Relaxed surfaces of ZnMg2F6 (P42/mnm)

Miller indices refer to the conventional cell with roughly a = 4.7 Å, c = 9.2 Å. A slab's termination, or an adsorbate's site, needn't be the most stable one. Unless it was free, the lattice is the bulk crystal's, which may come from another functional.

A (110) slab (36 F, 12 Mg and 6 Zn atoms), relaxed in r2SCAN:
54
Lattice="6.5776 0 0 0 9.2167 0 0 0 23.5143" pbc="T T F"
F 0 0 7.223
F 0 3.044 7.175
F 0 6.173 7.175
Mg 0 1.533 8.344
F 2.047 1.556 8.341
F 4.53 1.556 8.341
Zn 0 4.608 8.285
F 2.079 4.608 8.347
F 4.499 4.608 8.347
Mg 0 7.683 8.344
F 2.047 7.66 8.341
F 4.53 7.66 8.341
Zn 3.289 0 8.526
Mg 3.289 3.073 8.543
Mg 3.289 6.144 8.543
F 0 0 9.751
F 0 3.031 9.762
F 0 6.186 9.762
F 3.289 0 10.494
F 3.289 3.036 10.458
F 3.289 6.181 10.458
Zn 0 0 11.757
Mg 3.289 1.536 11.757
F 1.326 1.57 11.757
F 5.251 1.57 11.757
Mg 0 3.066 11.757
F 1.292 4.608 11.757
Zn 3.289 4.608 11.757
F 5.286 4.608 11.757
Mg 0 6.151 11.757
F 1.326 7.647 11.757
F 5.251 7.647 11.757
Mg 3.289 7.681 11.757
F 3.289 0 13.021
F 3.289 3.036 13.057
F 3.289 6.181 13.057
F 0 0 13.763
F 0 3.031 13.752
F 0 6.186 13.752
Zn 3.289 0 14.989
Mg 3.289 3.073 14.971
Mg 3.289 6.144 14.971
Mg 0 1.533 15.17
F 2.047 1.556 15.173
F 4.53 1.556 15.173
Zn 0 4.608 15.229
F 2.079 4.608 15.167
F 4.499 4.608 15.167
Mg 0 7.683 15.17
F 2.047 7.66 15.173
F 4.53 7.66 15.173
F 0 0 16.292
F 0 3.044 16.339
F 0 6.173 16.339

A (110) slab with CO added as an adsorbate (1 C, 36 F, 12 Mg, 1 O and 6 Zn atoms), relaxed in r2SCAN with the first 33 atoms held:
56
Lattice="6.5776 0 0 0 9.2167 0 0 0 23.5143" pbc="T T F"
F 0 3.044 5.925
F 0 6.173 5.925
F 0 0 5.973
Zn 0 4.608 7.035
Mg 0 1.533 7.094
F 2.047 1.556 7.091
F 4.53 1.556 7.091
F 2.079 4.608 7.097
F 4.499 4.608 7.097
Mg 0 7.683 7.094
F 2.047 7.66 7.091
F 4.53 7.66 7.091
Zn 3.289 0 7.276
Mg 3.289 3.073 7.293
Mg 3.289 6.144 7.293
F 0 0 8.501
F 0 3.031 8.512
F 0 6.186 8.512
F 3.289 0 9.244
F 3.289 3.036 9.208
F 3.289 6.181 9.208
Zn 0 0 10.507
Mg 3.289 1.536 10.507
F 1.326 1.57 10.507
F 5.251 1.57 10.507
Mg 0 3.066 10.507
F 1.292 4.608 10.507
Zn 3.289 4.608 10.507
F 5.286 4.608 10.507
Mg 0 6.151 10.507
F 1.326 7.647 10.507
F 5.251 7.647 10.507
Mg 3.289 7.681 10.507
F 3.286 0 11.817
F 3.272 3.045 11.787
F 3.272 6.172 11.787
F 0.025 0.001 12.515
F 0.023 3.05 12.5
F 0.023 6.168 12.5
Mg 3.272 3.082 13.686
Mg 3.273 6.135 13.686
Zn 3.321 0 13.836
F 4.556 1.624 13.837
F 4.557 7.593 13.835
Mg 0.002 1.545 13.891
F 2.035 1.582 13.934
F 2.068 4.609 13.931
F 4.49 4.609 13.902
F 2.035 7.635 13.933
Mg 0.002 7.672 13.891
Zn 6.566 4.608 13.977
F 6.482 0 15.037
F 6.563 3.04 15.098
F 6.563 6.176 15.097
C 3.631 0.006 16.047
O 3.852 0.022 17.145

A (110) slab with CO added as an adsorbate (1 C, 36 F, 12 Mg, 1 O and 6 Zn atoms), relaxed in r2SCAN with the first 33 atoms held:
56
Lattice="6.5776 0 0 0 9.2167 0 0 0 23.5143" pbc="T T F"
F 0 3.044 5.925
F 0 6.173 5.925
F 0 0 5.973
Zn 0 4.608 7.035
Mg 0 1.533 7.094
F 2.047 1.556 7.091
F 4.53 1.556 7.091
F 2.079 4.608 7.097
F 4.499 4.608 7.097
Mg 0 7.683 7.094
F 2.047 7.66 7.091
F 4.53 7.66 7.091
Zn 3.289 0 7.276
Mg 3.289 3.073 7.293
Mg 3.289 6.144 7.293
F 0 0 8.501
F 0 3.031 8.512
F 0 6.186 8.512
F 3.289 0 9.244
F 3.289 3.036 9.208
F 3.289 6.181 9.208
Zn 0 0 10.507
Mg 3.289 1.536 10.507
F 1.326 1.57 10.507
F 5.251 1.57 10.507
Mg 0 3.066 10.507
F 1.292 4.608 10.507
Zn 3.289 4.608 10.507
F 5.286 4.608 10.507
Mg 0 6.151 10.507
F 1.326 7.647 10.507
F 5.251 7.647 10.507
Mg 3.289 7.681 10.507
F 3.283 3.038 11.83
F 3.278 6.189 11.794
F 3.28 9.209 11.759
F 0.018 3.032 12.503
F 0.014 6.192 12.501
F 0.017 9.204 12.516
Mg 3.282 6.146 13.697
Zn 3.278 9.209 13.716
Mg 3.311 3.07 13.786
F 4.517 4.642 13.847
Mg 0.004 1.524 13.902
F 2.042 1.542 13.927
F 4.548 1.514 13.852
Zn 0.005 4.607 13.947
F 2.075 4.619 13.926
F 2.042 7.656 13.938
F 4.527 7.656 13.919
Mg 6.572 7.679 13.926
F 6.569 0.001 15.051
F 6.513 3.04 15.087
F 6.567 6.159 15.094
C 3.585 3.038 16.186
O 3.777 3.013 17.29
